Relaxed crystal structures

GdRu2Si (Cmcm), relaxed in r2SCAN:
{"group": "Cmcm", "cell": {"a": 4.258, "b": 15.944, "c": 4.238}, "sites": [["Gd", "4c", 0, 0.105, 0.25], ["Ru", "4c", 0, 0.4699, 0.25], ["Ru", "4c", 0, 0.7497, 0.25], ["Si", "4c", 0, 0.3184, 0.25]]}

Mn2Ru4GaGe (R-3m), relaxed in r2SCAN:
{"group": "R-3m", "cell": {"a": 4.22, "c": 20.633}, "sites": [["Mn", "6c", 0, 0, 0.2514], ["Ru", "6c", 0, 0, 0.1263], ["Ru", "6c", 0, 0, 0.3761], ["Ga", "3a", 0, 0, 0], ["Ge", "3b", 0, 0, 0.5]]}

Gd2Ru3Al (P63/mmc), relaxed in r2SCAN:
{"group": "P6_3/mmc", "cell": {"a": 5.44, "c": 8.527}, "sites": [["Gd", "4f", "1/3", "2/3", 0.0672], ["Ru", "6h", 0.8307, 0.6614, 0.25], ["Al", "2a", 0, 0, 0]]}

Y2CoRu3 (R-3m), relaxed in r2SCAN:
{"group": "R-3m", "cell": {"a": 5.273, "c": 12.816}, "sites": [["Y", "6c", 0, 0, 0.3756], ["Co", "3a", 0, 0, 0], ["Ru", "9d", 0.5, 0, 0.5]]}

GdRu2Si (Cmcm), relaxed in r2SCAN:
{"group": "Cmcm", "cell": {"a": 3.3, "b": 10.847, "c": 7.445}, "sites": [["Gd", "4c", 0, 0.543, 0.25], ["Ru", "8f", 0, 0.8497, 0.0416], ["Si", "4c", 0, 0.2708, 0.25]]}

YRu2Si (Cmcm), relaxed in r2SCAN:
{"group": "Cmcm", "cell": {"a": 4.24, "b": 15.864, "c": 4.233}, "sites": [["Y", "4c", 0, 0.1049, 0.25], ["Ru", "4c", 0, 0.4699, 0.25], ["Ru", "4c", 0, 0.7497, 0.25], ["Si", "4c", 0, 0.3185, 0.25]]}

Gd2Ru3Al (R-3m), relaxed in r2SCAN:
{"group": "R-3m", "cell": {"a": 5.453, "c": 12.725}, "sites": [["Gd", "6c", 0, 0, 0.3757], ["Al", "3a", 0, 0, 0], ["Ru", "9d", 0.5, 0, 0.5]]}
